Relaxed surfaces of Mg3OH4 (R-3m)

Miller indices refer to the conventional cell with roughly a = 3.0 Å, c = 31.9 Å. A slab's termination, or an adsorbate's site, needn't be the most stable one. Unless it was free, the lattice is the bulk crystal's, which may come from another functional.

A (0001) slab (4 H, 3 Mg and 1 O atoms), relaxed in r2SCAN+rVV10 with the first 2 atoms held:
8
Lattice="2.9927 0 0 -1.4963 2.5917 0 0 0 22.6838" pbc="T T F"
Mg 0 0 10.514
H 0 1.728 11.432
H 0 0 7.149
Mg 0 1.728 8.078
O 1.496 0.864 9.295
H 0 0 13.703
Mg 0 1.728 14.617
H 1.496 0.864 15.544

A (1 0 -1 10) slab (24 H, 18 Mg and 6 O atoms), relaxed in r2SCAN+rVV10:
48
Lattice="2.9927 0 0 0 13.6921 0 0 0 24.5701" pbc="T T F"
H 0 7.409 7.097
H 0 12.901 7.139
H 0 4.488 7.214
Mg 1.496 3.184 7.347
H 0 9.871 7.291
O 0 1.832 7.425
Mg 1.496 0.3 7.489
Mg 1.496 8.469 7.456
Mg 0 10.522 9.102
Mg 0 4.981 9.192
H 1.496 6.263 9.234
H 1.496 9.205 9.219
H 1.496 11.759 9.248
H 1.496 0.74 9.441
O 1.496 3.512 9.367
Mg 0 1.97 9.522
H 0 10.867 11.056
Mg 1.496 6.675 11.17
H 0 7.922 11.23
Mg 1.496 12.106 11.213
O 0 5.197 11.293
H 0 2.449 11.404
Mg 1.496 3.707 11.447
H 0 13.356 11.404
Mg 0 8.35 13.123
H 1.496 9.608 13.166
H 1.496 12.393 13.166
H 1.496 4.135 13.34
O 1.496 6.86 13.277
Mg 0 5.381 13.4
Mg 0 13.642 13.357
H 1.496 1.19 13.514
Mg 1.496 10.087 15.048
H 0 11.316 15.129
O 0 8.545 15.203
H 0 0.298 15.322
H 0 5.793 15.336
H 0 2.851 15.351
Mg 1.496 7.076 15.378
Mg 1.496 1.535 15.468
Mg 0 3.588 17.114
O 1.496 10.224 17.145
Mg 0 11.756 17.081
Mg 0 8.873 17.224
H 1.496 2.186 17.279
H 1.496 7.569 17.356
H 1.496 12.848 17.431
H 1.496 4.648 17.473

A (0 1 -1 20) slab (32 H, 24 Mg and 8 O atoms), relaxed in r2SCAN+rVV10 with the first 32 atoms held:
64
Lattice="2.9927 0 0 0 20.2825 0 0 0 29.2707" pbc="T T F"
H 0 8.987 12.475
Mg 0 15.067 12.467
H 0 0.957 12.609
Mg 0 7.035 12.599
H 0 13.114 12.589
O 0 17.176 12.599
H 0 5.083 12.723
Mg 0 19.286 12.732
H 1.496 6.779 13.833
Mg 1.496 12.859 13.824
H 1.496 10.906 13.947
Mg 1.496 4.827 13.957
O 1.496 14.969 13.957
H 1.496 19.031 13.966
H 1.496 2.875 14.081
Mg 1.496 17.078 14.089
H 0 4.571 15.19
Mg 0 10.651 15.181
Mg 0 2.619 15.314
H 0 8.698 15.304
O 0 12.761 15.314
H 0 16.823 15.324
H 0 0.668 15.438
Mg 0 14.871 15.447
H 1.496 2.364 16.547
Mg 1.496 8.443 16.539
Mg 1.496 0.412 16.671
H 1.496 6.49 16.662
O 1.496 10.553 16.671
H 1.496 14.615 16.681
Mg 1.496 12.663 16.804
H 1.496 18.742 16.796
H 0 2.048 7.464
H 0 14.844 8.306
Mg 1.496 1.559 8.467
H 1.496 19.806 8.516
H 1.496 12.116 8.845
Mg 1.496 14.133 9.149
Mg 0 19.523 9.709
H 0 17.55 9.866
O 0 1.318 9.999
H 0 9.607 10.005
Mg 0 11.632 10.029
H 0 13.5 10.325
H 1.496 15.363 11.144
Mg 1.496 17.329 11.098
Mg 1.496 9.293 11.237
H 1.496 11.217 11.23
Mg 1.496 1.148 11.325
O 1.496 19.373 11.259
H 1.496 7.278 11.356
H 0 0.186 17.944
Mg 0 6.322 17.963
O 0 8.376 18.016
H 0 12.429 18.042
Mg 0 10.452 18.167
Mg 0 18.51 18.157
H 1.496 18.01 19.137
O 1.496 6.156 19.287
H 1.496 10.216 19.41
Mg 1.496 8.245 19.555
Mg 0 5.936 20.82
H 0 7.963 20.759
H 1.496 5.449 21.828

A (0 1 -1 11) slab (24 H, 18 Mg and 6 O atoms), relaxed in r2SCAN+rVV10 with the first 30 atoms held:
48
Lattice="2.9927 0 0 1.4963 14.2529 0 0 0 30.8422" pbc="T T F"
H 1.496 5.72 11.602
Mg 2.993 9.815 11.788
Mg 1.496 3.885 12.278
H 2.993 7.979 12.464
Mg 1.496 12.207 12.768
H 1.496 2.05 12.955
O 1.496 10.147 13.244
H 2.993 3.992 13.533
Mg 1.496 8.087 13.72
H 2.993 12.315 14.024
Mg 2.993 2.157 14.21
H 1.496 6.251 14.395
Mg 2.993 10.479 14.7
H 2.993 0.322 14.886
O 2.993 8.419 15.176
H 1.496 2.264 15.465
Mg 2.993 6.359 15.651
H 1.496 10.587 15.956
Mg 1.496 0.429 16.141
H 2.993 4.523 16.327
Mg 1.496 8.751 16.631
H 2.993 12.846 16.818
O 1.496 6.691 17.107
H 2.993 0.536 17.396
Mg 1.496 4.631 17.583
H 2.993 8.859 17.887
Mg 1.496 12.954 18.073
H 1.496 2.795 18.258
Mg 2.993 7.023 18.563
O 2.993 4.963 19.039
H 2.993 8.544 7.935
H 2.993 11.992 8.81
Mg 1.496 8.073 8.926
H 1.496 5.972 9.1
Mg 1.496 11.795 9.906
H 2.993 7.69 10.203
Mg 2.993 5.796 10.359
H 1.496 9.786 10.43
H 2.993 3.805 11.003
O 2.993 11.933 11.438
H 2.993 12.834 19.203
Mg 2.993 2.983 19.559
H 1.496 7.15 19.818
Mg 1.496 5.282 20.536
O 1.496 3.203 20.876
H 2.993 5.363 21.77
Mg 2.993 3.426 22.407
H 1.496 3.265 23.513
